Relaxed structures from a DFT study of these cases:
- an O vacancy near the interface of amorphous Al2O3 on amorphous In3GaZn2O8
- an O vacancy with added 2 H near the interface of amorphous Al2O3 on amorphous In3GaZn2O8

They can include metastable forms and reference structures, such as a clean host or a free molecule. Learned potentials proposed many of the starting structures, and made any amorphous part.

A periodic cell (Al52Ga10H2In30O157Zn20, charge +2), relaxed in r2SCAN:
271
Lattice="11 0 0 0 11 0 0 0 26.1985" pbc="T T T"
O 0.341 10.03 0.204
O 7.545 9.458 0.26
In 8.221 3.507 0.442
In 2.555 3.772 0.646
O 5.537 7.127 0.584
Zn 3.599 0.367 0.8
Zn 6.959 0.229 0.856
O 9.207 5.192 1.008
Ga 5.729 5.253 1.056
In 3.482 7.462 1.113
In 9.397 9.103 1.114
O 5.974 3.193 1.171
O 1.336 7.707 1.169
O 3.853 5.229 1.417
In 0.084 6.021 1.455
Zn 0.047 2.486 1.643
O 3.272 9.686 1.734
O 9.186 2.261 1.757
O 3.292 2.083 1.899
Zn 1.339 9.704 1.963
O 1.019 4.053 2.292
O 9.443 7.499 2.442
O 5.853 0.152 2.454
O 0.856 0.834 2.541
O 8.841 10.551 2.574
Zn 8.437 5.761 2.713
In 5.32 2.153 2.841
O 6.508 5.653 2.769
O 3.975 7.291 3.169
Ga 2.326 1.587 3.441
Zn 4.15 5.248 3.414
Ga 10.32 0.159 3.486
Zn 8.878 2.799 3.573
O 0.222 9.489 3.612
In 4.316 9.518 3.552
O 0.571 6.579 3.671
O 7.162 2.047 3.963
O 9.438 4.582 4.04
O 3.576 0.458 4.237
O 4.697 3.584 4.234
Ga 10.171 7.786 4.164
O 6.178 8.978 4.193
In 7.275 10.761 4.178
Zn 2.336 7.194 4.293
In 0.637 4.513 4.369
O 10.034 1.54 4.624
In 6.41 6.954 4.595
O 1.772 2.643 4.843
O 2.659 5.369 4.827
O 8.521 7.205 5.06
O 3.027 8.783 5.196
Zn 1.226 9.509 5.311
In 6.341 2.939 5.677
O 6.789 5.066 5.726
O 8.793 10.242 5.651
O 10.834 8.206 5.918
Zn 4.268 0.56 6.033
O 6.313 0.593 5.972
In 3.22 3.921 6.083
In 8.921 5.128 6.067
Zn 1.264 1.593 6.439
O 0.072 4.89 6.393
O 5.302 7.129 6.402
In 9.136 1.139 6.507
O 4.515 2.421 6.629
O 8.203 3.108 6.787
O 1.437 10.687 6.769
In 8.836 8.541 6.955
Zn 0.369 6.671 7.062
In 3.942 8.395 7.164
Zn 5.897 5.607 7.401
O 10.752 1.719 7.563
O 2.116 2.995 7.634
O 9.318 6.552 7.653
O 4.312 10.426 7.659
O 1.869 7.856 7.762
In 6.396 0.012 8.017
Ga 0.957 9.555 8.108
O 4.257 4.805 8.173
O 7.2 9.049 8.244
O 8.301 0.856 8.433
In 3.944 2.686 8.699
O 10.254 9.146 8.71
In 0.343 3.145 8.846
O 5.922 1.967 8.893
In 7.801 2.978 8.915
O 6.919 5.012 9.046
Zn 8.725 5.83 9.317
O 4.27 8.222 9.486
O 9.609 4.072 9.726
Zn 2.401 7.541 9.653
O 1.734 9.797 9.778
In 3.821 10.291 9.854
O 3.057 1.257 9.995
In 5.024 5.196 10.143
In 9.04 0.247 10.347
O 1.712 3.634 10.347
O 0.607 6.92 10.292
O 10.671 1.545 10.443
Ga 10.355 8.258 10.371
In 7.313 9.151 10.372
O 5.79 10.709 10.429
Zn 1.253 0.473 10.631
O 8.672 7.364 10.566
O 4.543 3.294 10.82
Zn 5.942 1.751 10.94
O 7.904 2.138 10.969
O 3.245 6.249 10.97
In 1.388 5.359 11.369
Ga 2.921 2.645 11.486
In 9.66 2.959 11.744
O 5.914 6.08 11.815
O 10.606 9.387 11.822
In 4.551 7.684 11.87
Zn 7.743 6.578 12.108
O 3.619 9.591 12.1
O 1.91 1.308 12.298
O 6.36 8.755 12.361
O 5.155 1.393 12.744
O 10.975 4.389 12.675
Zn 5.364 10.5 12.684
O 2.694 4.123 12.882
O 8.415 4.729 12.876
H 9.342 4.976 13.107
O 9.948 1.391 13.31
Ga 10.065 8.761 13.427
O 8.654 7.54 13.57
In 2.339 9.07 13.618
Ga 0.742 1.1 13.651
Zn 4.052 5.273 13.747
Al 1.231 3.997 13.862
O 3.652 7.263 13.865
O 0.617 7.87 14.018
O 5.591 4.093 14.078
Ga 5.73 2.211 14.216
Al 7.34 4.279 14.231
In 7.081 8.573 14.415
O 1.208 10.598 14.54
O 7.588 2.558 14.568
O 6.25 10.427 14.591
O 1.066 2.542 14.74
O 9.391 9.806 14.871
O 1.32 5.251 15.024
In 9.01 1.056 15.169
O 7.401 5.568 15.444
Al 0.711 6.834 15.428
O 3.12 9.251 15.617
Al 3.731 7.558 15.844
O 5.198 1.583 15.908
O 4.063 5.697 15.882
O 5.688 7.59 15.852
Al 6.053 0.04 16.215
O 10.153 7.098 16.234
Al 1.837 10.345 16.241
Al 5.766 5.712 16.345
O 2.911 3.381 16.436
Al 9.769 8.913 16.377
Al 1.213 2.497 16.53
O 2.048 6.987 16.547
O 10.311 1.955 16.604
Al 2.429 5.101 16.555
Al 8.505 6.42 16.622
O 7.753 0.271 16.738
O 8.085 8.261 16.691
O 1.993 0.958 16.903
Al 4.449 2.786 17.018
O 0.305 9.598 16.97
O 0.518 4.081 17.247
O 5.7 4.096 17.245
O 5.455 9.809 17.328
Al 9.785 3.373 17.522
O 8.882 4.941 17.541
Al 6.42 8.243 17.463
O 6.813 6.344 17.829
O 8.015 2.684 17.872
O 4.088 7.666 17.91
Al 7.24 4.218 18.129
O 2.598 10.086 18.215
H 10.824 5.736 18.293
Al 7.88 1.024 18.352
O 2.561 5.191 18.382
Al 4.133 9.339 18.407
O 4.193 1.871 18.48
Al 0.847 9.511 18.702
Al 2.517 0.962 18.75
Al 2.739 6.881 18.816
O 1.418 2.395 18.887
Al 1.233 4.172 19.048
O 6.443 0.452 19.194
O 0.002 5.649 19.248
O 1.299 7.861 19.152
O 6.784 8.462 19.213
O 9.325 0.734 19.344
O 10.118 3.334 19.315
O 10.13 9.005 19.287
O 0.794 0.084 19.601
Al 10.867 1.716 19.626
Al 7.19 6.744 19.668
O 7.451 4.643 19.851
O 8.931 6.677 19.915
Al 10.636 7.4 19.933
Al 5.051 1.427 20.014
Al 9.319 4.863 19.994
O 4.528 9.29 20.172
Al 9.466 10.253 20.312
O 3.326 0.753 20.438
Al 6.362 9.897 20.35
O 3.391 6.724 20.491
O 5.893 6.307 20.798
O 1.755 4.273 20.872
O 5.887 2.751 20.968
O 7.959 10.117 21.104
O 0.416 1.806 21.335
Al 6.061 4.558 21.334
Al 4.798 7.68 21.29
O 5.551 0.283 21.427
Al 0.952 0.095 21.527
O 9.808 4.622 21.649
Al 2.902 5.456 21.601
O 0.124 7.291 21.602
O 2.041 9.708 21.551
Al 3.767 10.364 21.55
O 10.402 10.312 21.772
O 6.175 8.68 21.952
Al 1.334 3.041 22.104
O 4.309 4.511 22.161
Al 6.485 1.609 22.343
Al 1.679 8.082 22.412
Al 0.093 5.694 22.592
O 3.62 8.234 22.57
O 8.145 2.248 22.704
Al 7.513 9.512 22.712
O 7.143 4.82 22.808
O 1.881 6.245 22.805
O 2.73 2.372 23.006
Al 8.77 4.047 22.994
O 0.605 4.004 23.34
O 3.942 10.858 23.336
O 1.014 0.323 23.454
Al 4.106 3.369 23.521
O 8.946 8.853 23.52
Al 10.42 9.949 23.487
O 6.984 0.038 23.579
O 5.553 2.359 23.691
O 9.791 5.84 23.81
Al 2.627 0.829 23.914
O 0.691 8.704 23.86
O 4.964 6.377 24.005
Al 6.511 5.723 24.233
Al 4.125 7.854 24.214
Al 8.543 1.504 24.302
Al 5.38 10.764 24.393
Al 9.214 7.332 24.475
O 9.817 0.301 24.587
O 9.303 3.326 24.609
O 5.373 9.046 24.803
O 7.51 7.07 24.853
Al 0.027 3.832 24.988
O 3.976 3.377 25.297
O 2.791 8.011 25.337
Al 0.504 0.588 25.411
O 2.317 0.633 25.59
Al 5.66 2.575 25.607
O 6.551 4.558 25.561
Al 0.992 8.358 25.642
O 7.439 1.763 25.68
O 5.161 0.749 25.848
O 10.23 7.735 25.846
Al 6.533 8.188 25.843
O 0.404 2.317 25.877
O 0.981 4.948 25.963

A periodic cell (Al52Ga10H2In30O157Zn20, charge +4), relaxed in r2SCAN:
271
Lattice="11 0 0 0 11 0 0 0 26.1985" pbc="T T T"
O 0.296 10.03 0.223
O 7.521 9.453 0.298
In 8.199 3.504 0.419
O 5.414 7.094 0.358
In 2.518 3.758 0.641
Zn 6.912 0.233 0.821
Zn 3.558 0.358 0.764
O 9.15 5.197 0.974
Ga 5.682 5.266 0.993
O 5.985 3.239 1.146
In 3.43 7.453 1.121
In 9.39 9.111 1.107
O 1.302 7.71 1.159
O 3.819 5.221 1.415
In 0.042 6.02 1.416
O 9.167 2.246 1.726
Zn 0.03 2.44 1.657
O 3.254 9.683 1.725
O 3.286 2.067 1.891
Zn 1.323 9.716 1.958
O 0.997 4.022 2.272
O 5.841 0.141 2.446
O 9.446 7.478 2.407
O 0.856 0.805 2.567
O 8.847 10.544 2.582
O 6.474 5.727 2.69
Zn 8.409 5.75 2.692
In 5.319 2.153 2.799
O 4.003 7.291 3.154
Ga 2.334 1.564 3.443
Zn 4.146 5.219 3.4
Ga 10.31 0.129 3.529
Zn 8.884 2.783 3.538
In 4.313 9.532 3.528
O 0.586 6.555 3.639
O 0.22 9.46 3.61
O 7.163 2.029 3.928
O 9.432 4.572 4.006
Ga 10.197 7.764 4.108
In 7.274 10.762 4.14
O 4.708 3.56 4.225
O 3.599 0.457 4.252
In 0.645 4.493 4.329
Zn 2.349 7.163 4.258
O 6.151 8.999 4.254
In 6.379 6.955 4.549
O 10.062 1.563 4.622
O 1.776 2.623 4.847
O 2.667 5.339 4.819
O 8.52 7.19 5.003
O 2.991 8.769 5.164
Zn 1.205 9.505 5.312
In 6.364 2.928 5.636
O 8.863 10.247 5.553
O 6.833 5.049 5.666
O 10.839 8.173 5.894
Zn 4.335 0.578 6.023
O 6.4 0.6 6.009
In 8.948 5.107 6.031
In 3.206 3.869 6.076
O 5.217 7.043 6.33
Zn 1.199 1.588 6.426
O 0.088 4.871 6.352
In 9.127 1.119 6.473
O 4.571 2.426 6.656
O 8.198 3.059 6.793
In 8.846 8.499 6.782
O 1.401 10.685 6.769
Zn 0.407 6.644 7.019
In 3.905 8.388 7.074
Zn 5.865 5.527 7.3
O 10.71 1.689 7.611
O 9.378 6.562 7.629
O 4.316 10.419 7.626
O 2.129 2.898 7.652
O 1.806 7.888 7.815
O 7.193 8.91 7.989
In 6.421 10.92 8.032
O 4.206 4.771 8.107
Ga 0.949 9.613 8.149
O 8.329 0.707 8.431
In 3.974 2.66 8.71
O 10.195 9.384 8.803
In 7.806 2.878 8.898
In 0.387 3.071 8.919
O 6.892 4.908 8.933
O 5.927 1.863 9.01
Zn 8.703 5.7 9.188
O 4.363 8.184 9.29
O 9.581 3.99 9.697
Zn 2.383 7.652 9.695
O 1.814 9.828 9.791
In 3.933 10.279 9.829
In 6.582 8.316 9.864
In 4.938 5.246 10.018
O 3.235 1.248 10.1
In 9.292 0.2 10.176
O 6.028 10.337 10.23
O 1.852 3.679 10.313
Ga 10.175 8.213 10.263
O 8.544 7.33 10.357
O 10.813 1.553 10.506
O 0.58 7.081 10.456
Zn 1.434 0.544 10.671
O 8.016 1.849 10.928
O 4.626 3.389 10.874
Zn 6.021 1.816 11.006
O 3.224 6.333 10.951
O 6.063 6.613 11.114
In 1.375 5.384 11.347
Ga 3.003 2.728 11.563
O 9.93 9.566 11.585
In 9.517 3.046 11.813
Zn 7.897 6.383 11.946
O 3.579 9.587 12.031
In 4.475 7.631 12.083
O 2.008 1.353 12.376
O 8.1 4.569 12.511
O 0.01 4.348 12.566
O 6.134 8.768 12.638
O 5.232 1.407 12.751
Zn 5.339 10.515 12.812
O 2.693 4.154 12.936
O 9.938 1.44 13.329
Ga 9.88 8.872 13.304
O 8.54 7.555 13.466
In 2.256 9.231 13.55
Ga 0.735 1.208 13.662
Al 1.161 4.038 13.845
O 0.492 8.014 13.792
O 3.485 7.2 13.863
O 5.612 4.138 14.109
Al 7.38 4.298 14.063
Zn 3.953 5.12 14.063
Ga 5.759 2.245 14.273
H 8.345 6.407 14.342
In 6.988 8.64 14.502
O 1.139 10.672 14.546
O 7.607 2.612 14.576
O 6.227 10.55 14.696
O 1.034 2.616 14.785
O 9.302 9.85 14.804
O 1.193 5.338 14.956
O 7.941 5.736 15.038
In 8.996 1.115 15.195
Al 0.635 6.961 15.238
O 3.119 9.324 15.498
Al 3.578 7.589 15.662
O 5.204 1.72 15.992
O 3.862 5.75 15.97
O 5.576 7.586 15.967
O 10.127 7.209 16.129
Al 1.837 10.371 16.246
Al 6.017 0.139 16.323
Al 9.756 8.995 16.315
O 1.926 7.152 16.398
O 2.833 3.48 16.478
O 10.303 2.014 16.647
Al 1.199 2.533 16.59
Al 2.164 5.188 16.601
Al 8.529 6.475 16.581
O 8.06 8.31 16.617
O 7.753 0.302 16.778
O 2.01 0.983 16.896
O 0.268 9.657 16.943
Al 4.358 2.886 17.096
Al 5.168 6.052 17.102
O 0.493 4.211 17.228
O 5.402 9.813 17.335
Al 9.735 3.454 17.494
O 5.507 4.285 17.493
O 8.808 4.999 17.483
Al 6.485 8.363 17.468
O 7.944 2.755 17.823
O 6.809 6.42 17.878
Al 7.185 4.293 18.141
O 4.142 7.466 18.07
O 2.582 10.005 18.115
H 10.806 5.777 18.316
Al 7.839 1.103 18.373
O 2.475 5.284 18.427
Al 4.115 9.265 18.419
O 4.117 1.903 18.517
Al 0.84 9.496 18.672
Al 2.476 0.964 18.756
O 1.37 2.443 18.799
Al 1.17 4.208 19.09
Al 2.759 6.864 19.104
O 6.389 0.511 19.165
O 1.319 7.87 19.215
O 6.822 8.541 19.205
O 9.297 0.767 19.323
O 10.098 3.388 19.277
O 10.951 5.69 19.276
O 10.125 9.01 19.272
O 0.802 0.114 19.504
Al 10.829 1.738 19.556
Al 7.186 6.853 19.727
O 7.465 4.612 19.865
Al 4.983 1.413 20.037
Al 9.287 4.884 20.039
O 8.905 6.707 19.985
Al 10.616 7.425 19.977
O 4.508 9.382 20.119
Al 9.414 10.268 20.273
Al 6.288 9.916 20.359
O 3.25 0.735 20.464
O 3.433 6.683 20.718
O 5.924 6.273 20.815
O 1.724 4.273 20.902
O 5.85 2.751 20.965
O 7.915 10.161 21.079
O 0.381 1.814 21.261
Al 6.099 4.522 21.311
Al 0.936 0.104 21.446
O 5.54 0.296 21.434
O 1.949 9.67 21.473
Al 3.699 10.252 21.544
O 0.12 7.275 21.632
O 9.816 4.607 21.667
Al 2.865 5.39 21.737
O 10.371 10.334 21.713
Al 4.91 7.432 21.77
O 6.192 8.685 21.955
Al 1.266 3.017 22.107
O 4.305 4.479 22.245
Al 6.486 1.612 22.308
Al 1.65 8.093 22.423
Al 0.074 5.694 22.63
O 3.574 8.412 22.602
O 8.126 2.275 22.698
Al 7.527 9.547 22.695
O 7.138 4.822 22.795
O 1.86 6.258 22.892
O 2.665 2.345 22.994
Al 8.766 4.064 23.02
O 3.912 10.877 23.316
O 0.961 0.318 23.384
O 0.583 3.998 23.357
Al 10.431 9.991 23.438
Al 4.071 3.268 23.514
O 5.068 6.676 23.541
O 8.954 8.877 23.494
O 7.017 0.068 23.581
O 5.515 2.264 23.69
O 9.736 5.84 23.805
Al 2.562 0.79 23.876
O 0.678 8.734 23.862
Al 6.469 5.787 24.146
Al 4.102 8.02 24.242
Al 8.493 1.476 24.278
Al 5.365 10.878 24.352
Al 9.188 7.354 24.452
O 9.8 0.31 24.58
O 9.287 3.323 24.625
O 7.47 7.108 24.815
O 5.367 9.154 24.816
Al 0.008 3.811 25.003
O 3.935 3.357 25.283
O 2.767 8.007 25.342
Al 0.457 0.58 25.429
O 6.404 4.604 25.46
O 2.268 0.57 25.553
Al 5.633 2.6 25.596
Al 0.957 8.364 25.634
O 7.404 1.782 25.663
O 10.204 7.73 25.83
Al 6.511 8.232 25.816
O 5.138 0.779 25.868
O 0.416 2.309 25.892
O 0.953 4.95 25.959

A periodic cell (Al52Ga10H2In30O157Zn20, charge +4), relaxed in r2SCAN:
271
Lattice="11 0 0 0 11 0 0 0 26.1985" pbc="T T T"
O 0.322 10.035 0.213
O 7.535 9.463 0.267
In 8.22 3.501 0.445
In 2.551 3.774 0.646
O 5.525 7.131 0.572
Zn 6.92 0.229 0.818
Zn 3.583 0.361 0.777
O 9.201 5.18 1.018
Ga 5.728 5.263 1.045
In 3.474 7.46 1.106
In 9.389 9.104 1.105
O 5.983 3.205 1.172
O 1.329 7.713 1.172
O 3.853 5.228 1.425
In 0.076 6.026 1.431
Zn 0.053 2.476 1.64
O 3.269 9.688 1.734
O 9.193 2.245 1.756
O 3.301 2.071 1.902
Zn 1.335 9.698 1.956
O 1.022 4.045 2.287
O 9.446 7.493 2.438
O 5.857 0.133 2.455
O 0.865 0.817 2.546
O 8.854 10.53 2.598
Zn 8.441 5.748 2.715
In 5.327 2.141 2.821
O 6.508 5.659 2.772
O 3.995 7.291 3.168
Ga 2.342 1.557 3.437
Zn 4.154 5.23 3.407
Ga 10.335 0.148 3.488
In 4.328 9.518 3.533
Zn 8.897 2.774 3.567
O 0.233 9.474 3.626
O 0.576 6.566 3.678
O 7.174 2.017 3.954
O 9.449 4.559 4.051
Ga 10.193 7.785 4.143
O 4.708 3.563 4.241
In 7.287 10.749 4.157
O 3.599 0.448 4.261
Zn 2.348 7.171 4.26
O 6.166 8.987 4.258
In 0.645 4.501 4.351
O 10.059 1.524 4.645
In 6.404 6.948 4.569
O 1.766 2.614 4.837
O 2.664 5.346 4.83
O 8.534 7.188 5.055
O 3.012 8.762 5.19
Zn 1.227 9.505 5.316
O 8.815 10.217 5.637
In 6.374 2.921 5.653
O 6.836 5.04 5.706
O 10.849 8.188 5.936
Zn 4.339 0.554 6.035
O 6.394 0.583 6.028
In 3.219 3.841 6.03
In 8.951 5.111 6.064
Zn 1.208 1.565 6.414
O 0.092 4.852 6.411
O 5.295 7.096 6.389
In 9.13 1.096 6.5
O 4.572 2.412 6.65
O 8.217 3.046 6.805
O 1.442 10.674 6.782
In 8.839 8.493 6.865
Zn 0.419 6.645 7.033
In 3.916 8.381 7.104
Zn 5.86 5.532 7.323
O 10.731 1.643 7.624
O 2.129 2.908 7.616
O 9.383 6.561 7.672
O 4.329 10.405 7.657
O 1.839 7.88 7.842
In 6.428 10.909 8.048
O 4.208 4.788 8.124
Ga 0.948 9.597 8.145
O 7.24 8.94 8.183
O 8.324 0.737 8.486
In 3.964 2.679 8.686
In 0.368 3.128 8.831
O 10.197 9.372 8.804
In 7.79 2.89 8.901
O 5.924 1.876 8.961
O 6.892 4.898 8.953
Zn 8.652 5.745 9.228
O 4.393 8.214 9.4
O 9.563 4.012 9.686
Zn 2.397 7.669 9.731
O 1.792 9.831 9.8
In 3.901 10.293 9.85
In 4.954 5.236 10.04
O 3.179 1.262 10.056
In 6.596 8.391 10.079
In 9.264 0.212 10.23
O 1.798 3.688 10.271
Ga 10.174 8.227 10.281
O 5.979 10.47 10.327
O 8.555 7.329 10.441
O 10.765 1.596 10.512
O 0.584 7.102 10.466
Zn 1.373 0.554 10.625
O 4.601 3.36 10.837
Zn 5.977 1.716 10.932
O 7.983 1.867 11.021
O 3.217 6.316 10.971
O 6.074 6.535 11.2
In 1.358 5.388 11.317
Ga 2.963 2.712 11.496
O 9.948 9.589 11.606
In 9.55 3.104 11.736
Zn 7.943 6.403 12.071
In 4.469 7.605 12.1
O 3.585 9.566 12.063
O 1.945 1.362 12.33
O 6.218 8.745 12.489
O 10.983 4.383 12.56
O 8.101 4.566 12.618
O 5.109 1.353 12.668
Zn 5.375 10.469 12.712
O 2.663 4.119 12.871
Ga 9.92 8.846 13.323
O 9.872 1.449 13.385
H 7.844 2.167 13.492
O 8.591 7.57 13.513
Ga 0.705 1.182 13.631
In 2.314 9.179 13.628
Al 1.152 4.008 13.801
O 0.533 7.988 13.806
O 3.519 7.252 13.932
Zn 3.784 5.218 14.008
O 5.441 4.082 14.066
Al 7.192 4.357 14.057
Ga 5.468 2.222 14.179
O 7.483 2.497 14.338
In 7.012 8.572 14.432
O 1.149 10.67 14.536
O 6.26 10.484 14.61
O 1.012 2.597 14.749
O 1.306 5.31 14.899
O 9.375 9.822 14.852
Al 0.665 6.9 15.225
In 9.14 0.952 15.295
O 7.299 5.582 15.341
O 3.091 9.315 15.596
O 5.159 1.634 15.899
O 3.983 5.743 15.95
Al 3.639 7.607 15.921
O 5.625 7.619 15.864
O 10.116 7.124 16.061
Al 6.04 0.085 16.23
Al 9.765 8.899 16.342
Al 1.812 10.395 16.252
O 2.882 3.456 16.409
Al 5.705 5.758 16.362
O 1.924 7.057 16.432
Al 1.223 2.548 16.548
Al 8.481 6.428 16.472
Al 2.263 5.16 16.577
O 8.062 8.266 16.63
O 10.342 1.99 16.663
O 7.745 0.327 16.753
O 2.012 1.01 16.873
Al 4.405 2.853 17.029
O 0.263 9.644 16.951
O 5.684 4.126 17.216
O 0.524 4.182 17.186
O 5.434 9.832 17.318
O 8.857 4.99 17.421
Al 9.783 3.452 17.495
Al 6.419 8.272 17.452
O 8.014 2.742 17.827
O 6.779 6.364 17.798
O 3.978 7.711 17.891
Al 7.234 4.281 18.091
O 2.568 10.125 18.182
H 10.795 5.81 18.286
Al 7.857 1.098 18.373
O 2.495 5.269 18.384
Al 4.105 9.379 18.407
O 4.167 1.924 18.477
Al 2.495 1.002 18.744
Al 0.817 9.55 18.695
O 1.394 2.456 18.819
Al 2.711 6.923 18.899
Al 1.189 4.229 19.071
O 6.413 0.496 19.168
O 10.965 5.71 19.24
O 1.272 7.909 19.161
O 6.764 8.483 19.192
O 9.303 0.797 19.347
O 10.13 3.412 19.278
O 10.102 9.052 19.274
O 0.78 0.138 19.564
Al 10.851 1.765 19.595
Al 7.172 6.764 19.66
O 7.457 4.684 19.811
O 8.906 6.722 19.938
Al 5.029 1.464 20.014
Al 9.302 4.913 20.02
Al 10.603 7.453 19.95
O 4.508 9.31 20.161
Al 6.336 9.922 20.343
Al 9.439 10.303 20.302
O 3.307 0.778 20.419
O 3.381 6.746 20.531
O 5.875 6.321 20.787
O 1.736 4.309 20.873
O 5.884 2.781 20.959
O 7.934 10.153 21.087
O 0.409 1.849 21.298
Al 6.038 4.581 21.345
Al 4.795 7.696 21.321
O 5.533 0.311 21.41
Al 0.933 0.135 21.514
O 2.014 9.739 21.526
Al 3.744 10.383 21.544
Al 2.887 5.475 21.636
O 0.112 7.319 21.608
O 9.808 4.635 21.653
O 10.382 10.35 21.754
O 6.168 8.705 21.937
Al 1.316 3.067 22.105
O 4.293 4.523 22.17
Al 6.481 1.63 22.337
Al 1.664 8.118 22.413
Al 0.082 5.721 22.604
O 3.602 8.291 22.57
O 8.137 2.275 22.704
Al 7.506 9.537 22.7
O 7.133 4.842 22.802
O 1.866 6.28 22.822
O 2.712 2.391 22.999
Al 8.764 4.08 23.008
O 0.598 4.031 23.345
O 3.928 10.887 23.323
O 0.992 0.36 23.429
Al 4.092 3.373 23.523
O 8.937 8.873 23.506
Al 10.407 9.976 23.471
O 6.971 0.059 23.565
O 5.541 2.369 23.686
O 9.76 5.853 23.8
Al 2.606 0.845 23.902
O 0.682 8.742 23.859
O 4.962 6.424 23.955
Al 6.495 5.745 24.225
Al 4.109 7.889 24.21
Al 8.54 1.524 24.295
Al 5.365 10.79 24.379
Al 9.197 7.351 24.465
O 9.807 0.314 24.585
O 9.302 3.338 24.616
O 5.358 9.074 24.806
O 7.496 7.088 24.85
Al 0.027 3.833 24.991
O 3.966 3.382 25.299
O 2.778 8.021 25.338
Al 0.487 0.591 25.412
O 6.53 4.57 25.55
O 2.3 0.618 25.576
Al 5.657 2.596 25.598
Al 0.981 8.371 25.636
O 7.43 1.775 25.672
O 5.155 0.763 25.848
O 10.224 7.734 25.838
Al 6.518 8.204 25.837
O 0.41 2.321 25.88
O 0.979 4.954 25.963
